Relaxed structures: In0.3125Al0.375Ga0.3125As/In0.25Ga0.75As0.8125P0.1875 on GaAs(001)

Each layer is strained to the substrate's lattice, and an alloy is one quasirandom cell.

A superlattice of the two layers (Al9As43Ga26In13P5), relaxed in r2SCAN:
96
Lattice="7.9917 0 0 0 7.9917 0 0 0 35.1405" pbc="T T T"
Al 7.97 0.012 0.654
Ga 7.983 4.001 0.674
Ga 3.99 4.04 0.814
Ga 4.004 7.953 0.762
As 6.034 4.105 2.148
As 6.022 7.884 2.112
As 1.958 7.989 2.122
As 1.942 4.006 2.182
Al 1.966 1.979 3.571
In 6.029 1.983 3.634
Al 1.959 6.021 3.601
Ga 6.035 6.012 3.653
As 3.873 2.001 5.041
As 3.983 5.999 4.984
As 0.018 6.097 5.115
As 0.132 1.897 5.155
Al 0.037 0.005 6.67
In 0.044 3.998 6.663
In 3.956 4.006 6.656
In 3.957 7.989 6.663
As 6.091 0.097 8.142
As 5.996 3.903 8.239
As 1.895 7.98 8.262
As 2 4.007 8.359
Al 1.977 1.978 9.706
Ga 6.019 1.977 9.714
Al 1.978 6.015 9.712
In 6.025 6.021 9.716
As 3.991 1.971 11.114
As 0.013 1.989 11.187
As 3.893 6.016 11.184
As 0.12 6.005 11.26
Ga 3.969 3.986 12.54
Ga 3.959 0.008 12.59
Ga 0.044 3.989 12.634
Al 0.046 0.009 12.651
As 5.963 4.064 13.94
As 5.971 7.917 13.949
As 2.033 0.025 14.11
As 2.051 3.97 14.075
Ga 5.938 5.993 15.428
In 5.95 1.994 15.5
Al 2.053 5.982 15.495
Al 2.061 2.01 15.55
As 7.964 5.977 16.765
As 0.093 2.006 16.935
As 4.029 5.988 16.993
As 3.927 1.996 17.133
Ga 4.053 4.026 18.5
In 7.928 4.048 18.492
In 7.98 7.93 18.461
Ga 4.006 7.953 18.5
As 2.093 4.105 19.92
As 5.915 0.005 20.034
P 5.889 3.998 20.002
As 2.076 7.878 19.984
In 1.985 2.028 21.446
Ga 5.974 2.065 21.416
Ga 5.942 5.936 21.384
Ga 2.049 5.956 21.458
P 7.869 2.114 22.837
As 7.971 5.89 22.769
As 4.019 5.975 22.906
As 4.086 2.008 22.958
In 7.966 0.029 24.267
Ga 7.92 3.974 24.304
Ga 4.022 7.979 24.315
Ga 4.053 4 24.353
As 2.001 3.986 25.698
P 5.981 3.999 25.726
As 2.093 0.004 25.793
As 5.898 7.986 25.82
Ga 5.944 2.063 27.13
Ga 5.951 5.924 27.122
Ga 2.052 2.028 27.178
Ga 2.049 5.959 27.167
As 7.971 5.969 28.445
As 7.976 2.019 28.463
As 4.019 2.035 28.668
As 4.033 5.953 28.655
In 7.952 7.979 30.049
In 7.921 4.005 30.111
Ga 4.038 7.988 30.061
Ga 4.057 3.996 30.152
As 2.077 4.06 31.547
As 2.089 7.92 31.515
As 5.904 0.017 31.644
P 5.904 3.982 31.651
Ga 5.948 5.947 32.994
Ga 2.034 5.994 32.986
In 1.983 1.99 33.083
Ga 5.982 2.049 33.06
As 0.004 5.995 34.36
P 7.875 2.011 34.5
As 3.98 5.98 34.458
As 4.085 2.016 34.595
